Relaxed structures from a DFT study of the fcc Rh(111) / 3.6 H atoms per nm² / fcc Rh(111) junction

They can include metastable forms and reference structures, such as a clean host or a free molecule. Learned potentials proposed many of the starting structures, and made any amorphous part.

The stack (H2Rh90), relaxed in r2SCAN under constraints:
92
Lattice="8.0626 0 0 -4.0313 6.9825 0 0 0 33" pbc="T T F"
Rh 0 1.552 6.5
Rh 2.688 1.552 6.5
Rh 5.375 1.552 6.5
Rh -1.344 3.879 6.5
Rh 1.344 3.879 6.5
Rh 4.031 3.879 6.5
Rh -2.688 6.207 6.5
Rh 0 6.207 6.5
Rh 2.688 6.207 6.5
Rh 1.344 0.776 8.694
Rh 4.031 0.776 8.694
Rh 6.719 0.776 8.694
Rh 0 3.103 8.694
Rh 2.688 3.103 8.694
Rh 5.375 3.103 8.694
Rh -1.344 5.431 8.694
Rh 1.344 5.431 8.694
Rh 4.031 5.431 8.694
Rh 2.689 0 10.865
Rh 5.375 0.001 10.864
Rh 8.061 0 10.865
Rh 1.344 2.327 10.866
Rh 4.033 2.326 10.865
Rh 6.718 2.326 10.865
Rh -2.688 4.655 10.857
Rh 0 4.657 10.864
Rh 2.688 4.657 10.864
Rh -0.001 1.55 13.08
Rh 2.688 1.55 13.08
Rh 5.375 1.543 13.077
Rh -1.318 3.866 13.056
Rh 1.344 3.881 13.069
Rh 4.006 3.866 13.056
Rh -2.687 6.237 13.056
Rh 0.007 6.212 13.073
Rh 2.681 6.212 13.073
H 5.375 4.646 14.173
Rh 1.344 0.777 15.288
Rh 4.029 0.776 15.287
Rh 6.722 0.776 15.287
Rh -0.017 3.085 15.27
Rh 2.705 3.085 15.27
Rh 5.375 3.075 15.314
Rh -1.327 5.451 15.306
Rh 1.344 5.461 15.262
Rh 4.015 5.451 15.306
H 1.344 3.889 16.396
Rh -0.001 0.007 17.497
Rh 2.688 0.007 17.497
Rh 5.375 0.013 17.5
Rh 1.344 2.302 17.522
Rh 4.038 2.327 17.504
Rh 6.713 2.327 17.504
Rh -2.687 4.657 17.507
Rh -0.025 4.672 17.521
Rh 2.713 4.672 17.521
Rh -0.002 1.556 19.701
Rh 2.689 1.556 19.701
Rh 5.375 1.556 19.701
Rh -1.344 3.882 19.702
Rh 1.344 3.885 19.711
Rh 4.031 3.882 19.702
Rh -2.687 6.212 19.698
Rh 0.002 6.214 19.7
Rh 2.686 6.214 19.7
Rh 1.344 0.781 21.907
Rh 4.031 0.781 21.906
Rh 6.719 0.781 21.906
Rh -0.001 3.108 21.908
Rh 2.689 3.108 21.908
Rh 5.375 3.109 21.906
Rh -1.344 5.437 21.905
Rh 1.344 5.437 21.907
Rh 4.032 5.437 21.905
Rh 0 0.006 24.077
Rh 2.688 0.006 24.077
Rh 5.375 0.006 24.077
Rh -1.344 2.333 24.077
Rh 1.344 2.333 24.077
Rh 4.031 2.333 24.077
Rh -2.687 4.661 24.077
Rh 0 4.661 24.077
Rh 2.688 4.661 24.077
Rh 0 1.557 26.271
Rh 2.688 1.557 26.271
Rh 5.375 1.557 26.271
Rh -1.344 3.885 26.271
Rh 1.344 3.885 26.271
Rh 4.031 3.885 26.271
Rh -2.687 6.212 26.271
Rh 0 6.212 26.271
Rh 2.688 6.212 26.271

The stack (H2Rh90), relaxed in r2SCAN under constraints:
92
Lattice="8.0626 0 0 -4.0313 6.9825 0 0 0 33" pbc="T T F"
Rh 0 1.552 6.5
Rh 2.688 1.552 6.5
Rh 5.375 1.552 6.5
Rh -1.344 3.879 6.5
Rh 1.344 3.879 6.5
Rh 4.031 3.879 6.5
Rh -2.688 6.207 6.5
Rh 0 6.207 6.5
Rh 2.688 6.207 6.5
Rh 1.344 0.776 8.694
Rh 4.031 0.776 8.694
Rh 6.719 0.776 8.694
Rh 0 3.103 8.694
Rh 2.688 3.103 8.694
Rh 5.375 3.103 8.694
Rh -1.344 5.431 8.694
Rh 1.344 5.431 8.694
Rh 4.031 5.431 8.694
Rh 2.688 0.001 10.864
Rh 5.376 0.001 10.863
Rh 8.062 0 10.865
Rh 1.344 2.328 10.868
Rh 4.032 2.327 10.865
Rh 6.718 2.327 10.865
Rh -2.688 4.655 10.857
Rh 0 4.656 10.864
Rh 2.688 4.656 10.865
Rh 5.377 1.543 13.074
Rh -0.001 1.551 13.079
Rh 2.687 1.55 13.08
Rh -1.317 3.864 13.058
Rh 1.342 3.88 13.08
Rh 4.003 3.864 13.058
Rh -2.688 6.238 13.057
Rh 0.009 6.212 13.063
Rh 2.68 6.213 13.074
H 5.356 4.645 14.159
Rh 1.336 0.791 15.289
Rh 4.03 0.806 15.262
Rh 6.729 0.782 15.281
Rh 0.009 3.091 15.288
Rh 2.678 3.099 15.295
Rh 5.378 3.075 15.314
Rh -1.344 5.432 15.288
Rh 1.369 5.416 15.264
Rh 4.008 5.448 15.313
H 0.017 6.219 16.406
Rh 0.003 0.004 17.497
Rh 2.662 0.02 17.521
Rh 5.404 0.02 17.519
Rh -1.342 2.334 17.497
Rh 1.346 2.333 17.499
Rh 4.031 2.341 17.504
Rh 0.001 4.629 17.521
Rh 2.696 4.653 17.504
Rh 5.368 4.655 17.514
Rh 0 1.556 19.698
Rh 2.689 1.558 19.701
Rh 5.375 1.558 19.7
Rh -1.343 3.884 19.702
Rh 1.346 3.885 19.701
Rh 4.031 3.884 19.703
Rh -2.687 6.212 19.702
Rh 0.002 6.212 19.711
Rh 2.689 6.211 19.701
Rh 1.344 0.782 21.907
Rh 4.032 0.783 21.907
Rh 6.72 0.782 21.906
Rh 0.001 3.109 21.907
Rh 2.688 3.109 21.907
Rh 5.376 3.109 21.906
Rh -1.344 5.436 21.907
Rh 1.346 5.436 21.907
Rh 4.032 5.437 21.906
Rh 0.001 0.006 24.077
Rh 2.688 0.006 24.077
Rh 5.376 0.006 24.077
Rh -1.343 2.334 24.077
Rh 1.345 2.334 24.077
Rh 4.032 2.334 24.077
Rh -2.687 4.661 24.077
Rh 0.001 4.661 24.077
Rh 2.689 4.661 24.077
Rh 0.001 1.558 26.272
Rh 2.688 1.558 26.272
Rh 5.376 1.558 26.272
Rh -1.343 3.885 26.272
Rh 1.345 3.885 26.272
Rh 4.032 3.885 26.272
Rh -2.687 6.213 26.272
Rh 0.001 6.213 26.272
Rh 2.688 6.213 26.272

The stack (H2Rh90), relaxed in r2SCAN under constraints:
92
Lattice="8.0626 0 0 -4.0313 6.9825 0 0 0 33" pbc="T T F"
Rh 0 1.552 6.5
Rh 2.688 1.552 6.5
Rh 5.375 1.552 6.5
Rh -1.344 3.879 6.5
Rh 1.344 3.879 6.5
Rh 4.031 3.879 6.5
Rh -2.688 6.207 6.5
Rh 0 6.207 6.5
Rh 2.688 6.207 6.5
Rh 1.344 0.776 8.694
Rh 4.031 0.776 8.694
Rh 6.719 0.776 8.694
Rh 0 3.103 8.694
Rh 2.688 3.103 8.694
Rh 5.375 3.103 8.694
Rh -1.344 5.431 8.694
Rh 1.344 5.431 8.694
Rh 4.031 5.431 8.694
Rh 2.689 0.001 10.867
Rh 5.375 0 10.862
Rh 8.061 0.001 10.867
Rh 1.344 2.328 10.871
Rh 4.032 2.326 10.867
Rh 6.718 2.326 10.867
Rh -2.688 4.656 10.857
Rh 0.001 4.657 10.867
Rh 2.686 4.657 10.867
Rh -1.314 3.863 13.049
Rh 4.001 3.863 13.049
Rh -2.688 6.242 13.05
Rh 5.375 1.541 13.067
Rh -0.003 1.551 13.079
Rh 2.69 1.551 13.079
Rh 1.344 3.883 13.079
Rh 0.01 6.213 13.068
Rh 2.677 6.213 13.068
H 5.375 4.653 14.093
Rh 1.344 0.792 15.293
Rh 4.032 0.775 15.293
Rh 6.719 0.775 15.293
Rh 0.013 3.096 15.293
Rh 2.674 3.096 15.293
Rh 5.375 3.055 15.293
Rh 1.344 5.431 15.293
Rh -1.302 5.454 15.293
Rh 3.99 5.454 15.293
H 5.375 4.652 16.482
Rh -0.003 1.548 17.507
Rh 2.691 1.548 17.507
Rh 5.375 1.538 17.519
Rh -1.314 3.861 17.538
Rh 1.344 3.881 17.507
Rh 4.002 3.861 17.538
Rh -2.688 6.239 17.538
Rh 0.01 6.211 17.519
Rh 2.678 6.211 17.519
Rh 1.344 2.326 19.703
Rh 4.032 2.323 19.709
Rh 6.718 2.323 19.709
Rh 0.002 4.654 19.709
Rh 2.686 4.654 19.709
Rh 5.375 4.653 19.721
Rh -1.342 6.982 19.709
Rh 1.344 6.98 19.714
Rh 4.029 6.982 19.709
Rh 1.344 0.772 21.915
Rh 4.031 0.772 21.917
Rh 6.72 0.772 21.917
Rh 0.001 3.098 21.915
Rh 2.687 3.098 21.915
Rh 5.375 3.098 21.916
Rh -1.343 5.427 21.916
Rh 1.344 5.425 21.917
Rh 4.03 5.427 21.916
Rh 0 1.548 24.087
Rh 2.688 1.548 24.087
Rh 5.375 1.548 24.087
Rh -1.344 3.876 24.087
Rh 1.344 3.876 24.087
Rh 4.031 3.876 24.087
Rh -2.688 6.203 24.087
Rh 0 6.203 24.087
Rh 2.688 6.203 24.087
Rh 1.344 2.324 26.281
Rh 4.031 2.324 26.281
Rh 6.719 2.324 26.281
Rh 0 4.652 26.281
Rh 2.688 4.652 26.281
Rh 5.375 4.652 26.281
Rh -1.344 6.979 26.281
Rh 1.344 6.979 26.281
Rh 4.031 6.979 26.281

The stack (H2Rh89), relaxed in r2SCAN under constraints:
91
Lattice="8.0626 0 0 -4.0313 6.9825 0 0 0 33" pbc="T T F"
Rh 0 1.552 6.5
Rh 2.688 1.552 6.5
Rh 5.375 1.552 6.5
Rh -1.344 3.879 6.5
Rh 1.344 3.879 6.5
Rh 4.031 3.879 6.5
Rh -2.688 6.207 6.5
Rh 0 6.207 6.5
Rh 2.688 6.207 6.5
Rh 1.344 0.776 8.694
Rh 4.031 0.776 8.694
Rh 6.719 0.776 8.694
Rh 0 3.103 8.694
Rh 2.688 3.103 8.694
Rh 5.375 3.103 8.694
Rh -1.344 5.431 8.694
Rh 1.344 5.431 8.694
Rh 4.031 5.431 8.694
Rh 2.688 0 10.859
Rh -1.344 2.328 10.859
Rh 1.343 2.326 10.867
Rh 4.032 2.326 10.867
Rh -2.688 4.657 10.864
Rh 0 4.657 10.864
Rh 2.688 4.655 10.867
Rh -4.028 6.98 10.86
Rh 1.34 6.98 10.86
Rh -0.009 1.55 13.073
Rh 2.688 1.559 13.065
Rh 5.384 1.55 13.073
Rh -1.344 3.881 13.06
Rh 1.338 3.885 13.077
Rh 4.038 3.885 13.077
Rh -2.673 6.185 13.086
Rh -0.015 6.185 13.086
Rh 2.688 6.219 13.067
H -1.343 6.653 14.532
Rh 6.719 0.778 15.243
Rh -0.01 3.146 15.244
Rh 5.385 3.146 15.244
Rh 1.356 0.733 15.259
Rh 4.019 0.733 15.259
Rh 2.688 3.103 15.261
Rh 1.341 5.432 15.251
Rh 4.034 5.432 15.251
H -1.344 4.201 15.959
Rh 0.002 0.002 17.432
Rh 5.373 0.002 17.432
Rh 1.353 2.335 17.444
Rh 4.022 2.335 17.444
Rh 6.719 2.321 17.444
Rh 2.688 4.644 17.45
Rh -2.67 4.682 17.42
Rh -0.017 4.682 17.42
Rh -1.344 6.973 17.445
Rh 1.341 0.781 19.638
Rh 4.034 0.781 19.638
Rh 6.719 0.781 19.634
Rh -0.001 3.11 19.639
Rh 2.688 3.109 19.649
Rh 5.377 3.11 19.639
Rh -1.344 5.438 19.629
Rh 1.342 5.438 19.636
Rh 4.033 5.438 19.636
Rh 0.001 1.558 21.833
Rh 2.688 1.555 21.839
Rh 5.374 1.558 21.833
Rh -1.344 3.886 21.837
Rh 1.343 3.886 21.838
Rh 4.032 3.886 21.838
Rh -2.688 6.212 21.837
Rh 0 6.212 21.837
Rh 2.688 6.211 21.834
Rh 0 0.006 24.009
Rh 2.688 0.006 24.009
Rh 5.375 0.006 24.009
Rh -1.344 2.333 24.009
Rh 1.344 2.333 24.009
Rh 4.031 2.333 24.009
Rh -2.688 4.661 24.009
Rh 0 4.661 24.009
Rh 2.688 4.661 24.009
Rh 1.344 0.781 26.203
Rh 4.031 0.781 26.203
Rh 6.719 0.781 26.203
Rh 0 3.109 26.203
Rh 2.688 3.109 26.203
Rh 5.375 3.109 26.203
Rh -1.344 5.436 26.203
Rh 1.344 5.436 26.203
Rh 4.031 5.436 26.203

One of the parted halves (H2Rh36), relaxed in r2SCAN with the first 18 atoms held:
38
Lattice="8.0626 0 0 -4.0313 6.9825 0 0 0 33" pbc="T T F"
Rh 0 1.552 6.5
Rh 2.688 1.552 6.5
Rh 5.375 1.552 6.5
Rh -1.344 3.879 6.5
Rh 1.344 3.879 6.5
Rh 4.031 3.879 6.5
Rh -2.688 6.207 6.5
Rh 0 6.207 6.5
Rh 2.688 6.207 6.5
Rh 1.344 0.776 8.694
Rh 4.031 0.776 8.694
Rh 6.719 0.776 8.694
Rh 0 3.103 8.694
Rh 2.688 3.103 8.694
Rh 5.375 3.103 8.694
Rh -1.344 5.431 8.694
Rh 1.344 5.431 8.694
Rh 4.031 5.431 8.694
Rh 0.001 -0.001 10.839
Rh 5.37 0.002 10.848
Rh -1.344 2.328 10.838
Rh 1.345 2.327 10.84
Rh 4.032 2.326 10.847
Rh -2.685 4.657 10.847
Rh -0.004 4.659 10.849
Rh 2.687 4.656 10.84
Rh 2.689 0 10.852
Rh 0.006 1.55 12.995
Rh 2.663 1.586 13.035
Rh 5.401 1.573 13.026
Rh -1.346 3.85 13.024
Rh 1.357 3.878 13.002
Rh 4.019 3.892 13.008
Rh -2.725 6.217 13.034
Rh 2.697 6.2 13.002
Rh 0.026 6.195 13.059
H 4.046 0.79 13.984
H -1.345 5.414 13.984

One of the parted halves (H2Rh54), relaxed in r2SCAN with the first 18 atoms held:
56
Lattice="8.0626 0 0 -4.0313 6.9825 0 0 0 33" pbc="T T F"
Rh 0 0.006 24.077
Rh 2.688 0.006 24.077
Rh 5.375 0.006 24.077
Rh -1.344 2.334 24.077
Rh 1.344 2.334 24.077
Rh 4.031 2.334 24.077
Rh -2.687 4.661 24.077
Rh 0 4.661 24.077
Rh 2.688 4.661 24.077
Rh 0 1.558 26.271
Rh 2.688 1.558 26.271
Rh 5.375 1.558 26.271
Rh -1.344 3.885 26.271
Rh 1.344 3.885 26.271
Rh 4.031 3.885 26.271
Rh -2.687 6.213 26.271
Rh 0 6.213 26.271
Rh 2.688 6.213 26.271
H 2.687 1.574 14.382
H 0.015 6.2 14.381
Rh 1.308 0.769 15.339
Rh 4.056 0.79 15.314
Rh 2.686 3.135 15.347
Rh -1.368 5.402 15.338
Rh 1.37 5.413 15.345
Rh 6.728 0.784 15.366
Rh -0.011 3.096 15.362
Rh 5.387 3.107 15.366
Rh 4.036 5.434 15.372
Rh -0.001 0.005 17.52
Rh 2.689 0.006 17.509
Rh 5.373 0.004 17.513
Rh -1.344 2.333 17.517
Rh 1.346 2.332 17.512
Rh 4.029 2.332 17.512
Rh -2.688 4.66 17.519
Rh 0.001 4.663 17.512
Rh 2.69 4.663 17.524
Rh 0 1.558 19.691
Rh 2.688 1.557 19.69
Rh 5.374 1.558 19.689
Rh -1.344 3.885 19.69
Rh 1.344 3.885 19.69
Rh 4.031 3.884 19.707
Rh -2.687 6.213 19.69
Rh 0 6.213 19.69
Rh 2.687 6.213 19.707
Rh 1.345 0.783 21.907
Rh 4.031 0.782 21.906
Rh 6.719 0.783 21.905
Rh 0 3.11 21.907
Rh 2.687 3.109 21.904
Rh 5.376 3.109 21.905
Rh -1.343 5.438 21.907
Rh 1.343 5.438 21.905
Rh 4.033 5.438 21.904

One of the parted halves (HRh36), relaxed in r2SCAN with the first 18 atoms held:
37
Lattice="8.0626 0 0 -4.0313 6.9825 0 0 0 33" pbc="T T F"
Rh 0 1.552 6.5
Rh 2.688 1.552 6.5
Rh 5.375 1.552 6.5
Rh -1.344 3.879 6.5
Rh 1.344 3.879 6.5
Rh 4.031 3.879 6.5
Rh -2.688 6.207 6.5
Rh 0 6.207 6.5
Rh 2.688 6.207 6.5
Rh 1.344 0.776 8.694
Rh 4.031 0.776 8.694
Rh 6.719 0.776 8.694
Rh 0 3.103 8.694
Rh 2.688 3.103 8.694
Rh 5.375 3.103 8.694
Rh -1.344 5.431 8.694
Rh 1.344 5.431 8.694
Rh 4.031 5.431 8.694
Rh 0 0 10.842
Rh 2.69 0.002 10.848
Rh 5.373 0.002 10.848
Rh 1.345 2.327 10.841
Rh 4.031 2.326 10.848
Rh 6.718 2.327 10.841
Rh -2.687 4.655 10.842
Rh 0 4.656 10.843
Rh 2.687 4.655 10.842
Rh 0 1.55 13.001
Rh 2.661 1.57 13.032
Rh 5.401 1.571 13.032
Rh -1.346 3.882 13.001
Rh 1.347 3.882 13.001
Rh 4.032 3.897 13.008
Rh -2.698 6.203 13.006
Rh 0 6.177 13.029
Rh 2.698 6.203 13.006
H 4.031 0.777 13.975

One of the parted halves (HRh54), relaxed in r2SCAN with the first 18 atoms held:
55
Lattice="8.0626 0 0 -4.0313 6.9825 0 0 0 33" pbc="T T F"
Rh 0 0.006 24.077
Rh 2.688 0.006 24.077
Rh 5.375 0.006 24.077
Rh -1.344 2.334 24.077
Rh 1.344 2.334 24.077
Rh 4.031 2.334 24.077
Rh -2.687 4.661 24.077
Rh 0 4.661 24.077
Rh 2.688 4.661 24.077
Rh 0 1.558 26.271
Rh 2.688 1.558 26.271
Rh 5.375 1.558 26.271
Rh -1.344 3.885 26.271
Rh 1.344 3.885 26.271
Rh 4.031 3.885 26.271
Rh -2.687 6.213 26.271
Rh 0 6.213 26.271
Rh 2.688 6.213 26.271
H -2.688 6.211 14.387
Rh 1.344 0.806 15.341
Rh -1.319 5.417 15.34
Rh 4.006 5.417 15.339
Rh 4.041 0.782 15.363
Rh 6.709 0.782 15.363
Rh -0.002 3.104 15.367
Rh 2.69 3.103 15.367
Rh 5.375 3.092 15.362
Rh 1.344 5.434 15.367
Rh 0.002 0.005 17.511
Rh 2.686 0.005 17.512
Rh 5.375 0.006 17.516
Rh -1.343 2.334 17.516
Rh 1.344 2.335 17.517
Rh 4.031 2.334 17.516
Rh -2.688 4.663 17.512
Rh 0.001 4.661 17.518
Rh 2.687 4.661 17.518
Rh 0 1.558 19.691
Rh 2.687 1.558 19.691
Rh 5.375 1.558 19.691
Rh -1.344 3.886 19.691
Rh 1.344 3.885 19.709
Rh 4.031 3.886 19.691
Rh -2.688 6.213 19.691
Rh 0 6.213 19.69
Rh 2.688 6.213 19.691
Rh 1.344 0.782 21.906
Rh 4.031 0.782 21.906
Rh 6.719 0.782 21.906
Rh -0.001 3.109 21.904
Rh 2.689 3.11 21.904
Rh 5.375 3.11 21.906
Rh -1.344 5.438 21.906
Rh 1.344 5.438 21.905
Rh 4.032 5.438 21.906

One of the parted halves (H2Rh36), relaxed in r2SCAN with the first 18 atoms held:
38
Lattice="8.0626 0 0 -4.0313 6.9825 0 0 0 33" pbc="T T F"
Rh 0 1.552 6.5
Rh 2.688 1.552 6.5
Rh 5.375 1.552 6.5
Rh -1.344 3.879 6.5
Rh 1.344 3.879 6.5
Rh 4.031 3.879 6.5
Rh -2.688 6.207 6.5
Rh 0 6.207 6.5
Rh 2.688 6.207 6.5
Rh 1.344 0.776 8.694
Rh 4.031 0.776 8.694
Rh 6.719 0.776 8.694
Rh 0 3.103 8.694
Rh 2.688 3.103 8.694
Rh 5.375 3.103 8.694
Rh -1.344 5.431 8.694
Rh 1.344 5.431 8.694
Rh 4.031 5.431 8.694
Rh 2.687 0.001 10.84
Rh 5.378 0.002 10.847
Rh 8.059 0.004 10.849
Rh 1.339 2.329 10.848
Rh 4.033 2.327 10.839
Rh -2.687 4.655 10.84
Rh 0 4.653 10.847
Rh 2.687 4.655 10.838
Rh -1.342 2.328 10.852
Rh 2.697 1.545 13.003
Rh 5.338 1.562 13.034
Rh -1.368 3.914 13.034
Rh 1.369 3.9 13.026
Rh 4.037 3.877 12.996
Rh -2.674 6.205 13.002
Rh -0.013 6.219 13.008
Rh 2.684 6.177 13.023
Rh 0.026 1.54 13.059
H 6.718 0.759 13.983
H 0.014 3.117 13.984

One of the parted halves (Rh54), relaxed in r2SCAN with the first 18 atoms held:
54
Lattice="8.0626 0 0 -4.0313 6.9825 0 0 0 33" pbc="T T F"
Rh 0 0.006 24.077
Rh 2.688 0.006 24.077
Rh 5.375 0.006 24.077
Rh -1.344 2.334 24.077
Rh 1.344 2.334 24.077
Rh 4.031 2.334 24.077
Rh -2.687 4.661 24.077
Rh 0 4.661 24.077
Rh 2.688 4.661 24.077
Rh 0 1.558 26.271
Rh 2.688 1.558 26.271
Rh 5.375 1.558 26.271
Rh -1.344 3.885 26.271
Rh 1.344 3.885 26.271
Rh 4.031 3.885 26.271
Rh -2.687 6.213 26.271
Rh 0 6.213 26.271
Rh 2.688 6.213 26.271
Rh 1.344 0.778 15.363
Rh 4.032 0.778 15.363
Rh 6.719 0.778 15.363
Rh 0 3.106 15.363
Rh 2.688 3.106 15.363
Rh 5.375 3.106 15.363
Rh -1.343 5.433 15.363
Rh 1.344 5.433 15.363
Rh 4.032 5.433 15.363
Rh 0 0.007 17.515
Rh 2.688 0.007 17.515
Rh 5.375 0.007 17.515
Rh -1.343 2.334 17.515
Rh 1.344 2.334 17.515
Rh 4.032 2.334 17.515
Rh -2.687 4.662 17.515
Rh 0 4.662 17.515
Rh 2.688 4.662 17.515
Rh 0 1.558 19.692
Rh 2.688 1.558 19.692
Rh 5.375 1.558 19.692
Rh -1.344 3.886 19.692
Rh 1.344 3.886 19.692
Rh 4.032 3.886 19.692
Rh -2.687 6.213 19.691
Rh 0 6.213 19.692
Rh 2.688 6.213 19.692
Rh 1.344 0.782 21.906
Rh 4.031 0.782 21.906
Rh 6.719 0.783 21.906
Rh 0 3.11 21.906
Rh 2.688 3.11 21.906
Rh 5.375 3.11 21.906
Rh -1.344 5.437 21.906
Rh 1.344 5.437 21.906
Rh 4.031 5.437 21.906

One of the parted halves (H2Rh54), relaxed in r2SCAN with the first 18 atoms held:
56
Lattice="8.0626 0 0 -4.0313 6.9825 0 0 0 33" pbc="T T F"
Rh 0 0.006 24.077
Rh 2.688 0.006 24.077
Rh 5.375 0.006 24.077
Rh -1.344 2.334 24.077
Rh 1.344 2.334 24.077
Rh 4.031 2.334 24.077
Rh -2.687 4.661 24.077
Rh 0 4.661 24.077
Rh 2.688 4.661 24.077
Rh 0 1.558 26.271
Rh 2.688 1.558 26.271
Rh 5.375 1.558 26.271
Rh -1.344 3.885 26.271
Rh 1.344 3.885 26.271
Rh 4.031 3.885 26.271
Rh -2.687 6.213 26.271
Rh 0 6.213 26.271
Rh 2.688 6.213 26.271
H 4.045 3.874 14.382
H 2.688 6.228 14.383
Rh 6.717 0.808 15.348
Rh 2.663 3.075 15.338
Rh 5.401 3.086 15.346
Rh 1.308 5.424 15.339
Rh 4.057 5.445 15.314
Rh 1.356 0.78 15.367
Rh 4.02 0.769 15.362
Rh 0.005 3.107 15.372
Rh -1.334 5.439 15.367
Rh -0.003 0.005 17.513
Rh 2.687 0.005 17.517
Rh 5.377 0.005 17.512
Rh -1.341 2.335 17.524
Rh 1.343 2.333 17.52
Rh 4.032 2.335 17.513
Rh -2.69 4.659 17.513
Rh -0.001 4.66 17.521
Rh 2.689 4.661 17.509
Rh 0 1.557 19.708
Rh 2.688 1.558 19.69
Rh 5.375 1.558 19.69
Rh -1.345 3.886 19.708
Rh 1.344 3.885 19.691
Rh 4.031 3.885 19.69
Rh -2.688 6.213 19.689
Rh 0 6.214 19.691
Rh 2.688 6.213 19.691
Rh 1.344 0.782 21.905
Rh 4.032 0.783 21.907
Rh 6.718 0.782 21.905
Rh 0.002 3.111 21.904
Rh 2.688 3.111 21.907
Rh 5.374 3.11 21.905
Rh -1.344 5.438 21.905
Rh 1.345 5.438 21.907
Rh 4.031 5.437 21.906

One of the parted halves (HRh36), relaxed in r2SCAN with the first 18 atoms held:
37
Lattice="8.0626 0 0 -4.0313 6.9825 0 0 0 33" pbc="T T F"
Rh 0 1.552 6.5
Rh 2.688 1.552 6.5
Rh 5.375 1.552 6.5
Rh -1.344 3.879 6.5
Rh 1.344 3.879 6.5
Rh 4.031 3.879 6.5
Rh -2.688 6.207 6.5
Rh 0 6.207 6.5
Rh 2.688 6.207 6.5
Rh 1.344 0.776 8.694
Rh 4.031 0.776 8.694
Rh 6.719 0.776 8.694
Rh 0 3.103 8.694
Rh 2.688 3.103 8.694
Rh 5.375 3.103 8.694
Rh -1.344 5.431 8.694
Rh 1.344 5.431 8.694
Rh 4.031 5.431 8.694
Rh 2.688 0 10.842
Rh 5.378 0.002 10.849
Rh 8.06 0.002 10.848
Rh -1.344 2.326 10.848
Rh 1.342 2.327 10.842
Rh 4.033 2.327 10.842
Rh -2.688 4.655 10.842
Rh 0 4.655 10.842
Rh 2.688 4.657 10.843
Rh 2.687 1.55 13.001
Rh 0.026 1.57 13.032
Rh 5.349 1.57 13.033
Rh -1.344 3.897 13.007
Rh 1.34 3.882 13.002
Rh 4.035 3.882 13.002
Rh -2.677 6.203 13.006
Rh -0.01 6.203 13.006
Rh 2.687 6.178 13.03
H 6.719 0.776 13.978

One of the parted halves (HRh54), relaxed in r2SCAN with the first 18 atoms held:
55
Lattice="8.0626 0 0 -4.0313 6.9825 0 0 0 33" pbc="T T F"
Rh 0 0.006 24.077
Rh 2.688 0.006 24.077
Rh 5.375 0.006 24.077
Rh -1.344 2.334 24.077
Rh 1.344 2.334 24.077
Rh 4.031 2.334 24.077
Rh -2.687 4.661 24.077
Rh 0 4.661 24.077
Rh 2.688 4.661 24.077
Rh 0 1.558 26.271
Rh 2.688 1.558 26.271
Rh 5.375 1.558 26.271
Rh -1.344 3.885 26.271
Rh 1.344 3.885 26.271
Rh 4.031 3.885 26.271
Rh -2.687 6.213 26.271
Rh 0 6.213 26.271
Rh 2.688 6.213 26.271
H 0.001 6.212 14.388
Rh 4.032 0.807 15.34
Rh -1.369 5.416 15.339
Rh 1.37 5.416 15.339
Rh 1.335 0.782 15.362
Rh 6.729 0.782 15.362
Rh 0.001 3.092 15.362
Rh 2.686 3.103 15.366
Rh 5.378 3.103 15.366
Rh 4.032 5.434 15.367
Rh 0.001 0.006 17.516
Rh 2.691 0.005 17.511
Rh 5.374 0.005 17.511
Rh -1.343 2.333 17.515
Rh 1.345 2.333 17.515
Rh 4.032 2.335 17.517
Rh -2.687 4.661 17.517
Rh 0.001 4.663 17.511
Rh 2.689 4.661 17.517
Rh 0.001 1.558 19.691
Rh 2.689 1.558 19.69
Rh 5.376 1.558 19.69
Rh -1.343 3.885 19.69
Rh 1.345 3.886 19.69
Rh 4.032 3.885 19.708
Rh -2.686 6.213 19.69
Rh 0.001 6.213 19.691
Rh 2.688 6.213 19.69
Rh 1.345 0.782 21.906
Rh 4.032 0.782 21.906
Rh 6.719 0.782 21.906
Rh 0.001 3.11 21.906
Rh 2.687 3.109 21.904
Rh 5.377 3.109 21.904
Rh -1.343 5.438 21.906
Rh 1.344 5.438 21.906
Rh 4.032 5.438 21.904

One of the parted halves (HRh36, net moment 0.6 μB), relaxed in r2SCAN with the first 18 atoms held:
37
Lattice="8.0626 0 0 -4.0313 6.9825 0 0 0 33" pbc="T T F"
Rh 0 1.552 6.5
Rh 2.688 1.552 6.5
Rh 5.375 1.552 6.5
Rh -1.344 3.879 6.5
Rh 1.344 3.879 6.5
Rh 4.031 3.879 6.5
Rh -2.688 6.207 6.5
Rh 0 6.207 6.5
Rh 2.688 6.207 6.5
Rh 1.344 0.776 8.694
Rh 4.031 0.776 8.694
Rh 6.719 0.776 8.694
Rh 0 3.103 8.694
Rh 2.688 3.103 8.694
Rh 5.375 3.103 8.694
Rh -1.344 5.431 8.694
Rh 1.344 5.431 8.694
Rh 4.031 5.431 8.694
Rh 0 0.001 10.854
Rh 2.69 0.002 10.86
Rh 5.373 0.002 10.861
Rh 1.345 2.327 10.853
Rh 4.031 2.326 10.86
Rh 6.718 2.327 10.853
Rh -2.687 4.656 10.854
Rh 0 4.657 10.854
Rh 2.687 4.656 10.854
Rh 0 1.547 13.015
Rh 2.662 1.569 13.044
Rh 5.402 1.568 13.044
Rh -1.347 3.88 13.015
Rh 1.347 3.879 13.015
Rh 4.032 3.893 13.021
Rh -2.697 6.201 13.02
Rh 0 6.175 13.042
Rh 2.697 6.202 13.021
H 4.032 0.775 13.987
